Relaxed surfaces of Ba2CdB6O12 (R-3)

Miller indices refer to the conventional cell with roughly a = 7.2 Å, c = 17.8 Å. A slab's termination, or an adsorbate's site, needn't be the most stable one. Unless it was free, the lattice is the bulk crystal's, which may come from another functional.

A (01-15) slab (36 B, 12 Ba, 6 Cd and 72 O atoms), relaxed in r2SCAN+rVV10 with the first 42 atoms held:
126
Lattice="7.1414 0 0 3.5707 11.7551 0 0 0 33.2467" pbc="T T F"
O 8.937 8.366 13.846
O 2.672 2.089 14.184
O 6.709 7.763 14.343
B 8.093 7.528 14.423
O 4.446 7.001 14.595
B 3.127 0.954 14.688
O 4.487 0.647 14.808
B 5.746 6.854 14.793
Ba 7.141 1.914 14.969
O 8.49 6.372 15.106
Cd 3.571 9.059 15.137
O 5.793 11.745 15.168
Ba 3.571 4.448 15.304
O 6.225 5.715 15.466
B 8.537 11.264 15.481
B 7.585 5.408 15.585
O 9.836 11.116 15.679
O 7.574 10.354 15.931
B 6.189 10.59 15.85
O 8.04 4.273 16.09
O 5.346 9.751 16.427
O 5.366 2.943 16.819
O 2.672 8.421 17.157
O 3.138 2.34 17.316
B 4.523 2.105 17.396
O 0.876 1.578 17.568
B 3.127 7.286 17.661
B 2.175 1.431 17.766
O 4.487 6.979 17.781
Ba 7.141 8.246 17.943
O 4.919 0.949 18.079
Cd 7.141 3.636 18.11
O 2.222 6.322 18.141
Ba 3.571 10.78 18.277
O 2.655 0.292 18.439
B 4.967 5.841 18.454
B 7.585 11.74 18.559
O 6.266 5.693 18.652
B 2.619 5.166 18.823
O 4.003 4.931 18.904
O 8.04 10.605 19.063
O 1.775 4.328 19.4
O 5.238 7.622 8.186
O 6.27 1.325 8.355
B 4.413 6.696 8.581
O 3.015 6.871 8.584
B 6.707 0.135 8.712
B 2.089 5.882 8.845
O 7.918 6.039 8.829
O 4.491 11.534 8.827
Ba 3.63 0.87 9.118
O 4.827 5.436 9.136
O 9.347 10.884 9.097
O 2.587 4.596 9.208
Cd 7.047 8.036 9.256
Ba 7.021 3.588 9.504
B 3.941 4.421 9.487
B 4.92 10.382 9.522
O 6.223 10.192 9.714
B 9.704 9.751 9.84
O 4.409 3.297 10.041
O 3.931 9.578 10.09
O 8.823 8.922 10.39
O 1.774 2.032 10.855
O 6.203 7.53 11.339
B 0.942 1.204 11.47
O 6.702 1.47 11.458
O 4.447 0.673 11.631
B 6.668 6.382 11.787
B 5.745 0.533 11.863
O 8.033 6.101 11.924
Ba 3.528 7.394 11.933
O 1.344 0.044 12.133
Cd 3.558 2.742 12.145
O 5.779 5.365 12.174
Ba 7.12 9.861 12.34
B 8.528 4.94 12.534
O 9.79 11.145 12.515
B 4.011 10.833 12.618
O 2.692 4.78 12.672
B 6.183 4.234 12.886
O 7.572 4.014 12.975
O 4.467 9.705 13.132
O 5.34 3.39 13.454
O 5.372 9.304 19.793
O 6.245 2.989 20.115
O 3.14 8.68 20.271
B 4.529 8.46 20.36
B 6.701 1.861 20.628
O 8.02 7.914 20.575
O 0.922 1.549 20.732
B 9.325 7.754 20.712
Ba 3.592 2.833 20.906
O 5.797 0.896 21.114
O 4.933 7.33 21.072
Cd 7.155 9.952 21.101
Ba 7.184 5.301 21.314
O 2.679 6.593 21.323
B 1.396 0.406 21.384
B 4.044 6.312 21.46
O 2.695 0.266 21.616
O 4.01 11.224 21.789
B 9.77 11.49 21.776
O 4.509 5.164 21.907
O 8.938 10.662 22.392
O 1.889 3.772 22.857
O 6.781 3.116 23.157
O 6.303 9.398 23.206
B 1.008 2.944 23.406
O 4.489 2.502 23.533
B 5.792 2.312 23.725
Ba 3.691 9.107 23.743
B 6.771 8.273 23.76
Cd 3.665 4.658 23.991
O 8.125 8.098 24.038
Ba 3.512 0.069 24.128
O 1.365 1.81 24.149
O 5.885 7.259 24.11
O 6.221 1.161 24.42
O 2.794 6.656 24.418
B 8.623 6.812 24.402
B 0.435 0.804 24.535
O 7.697 5.823 24.662
B 6.299 5.998 24.666
O 4.442 11.369 24.891
O 5.474 5.073 25.06
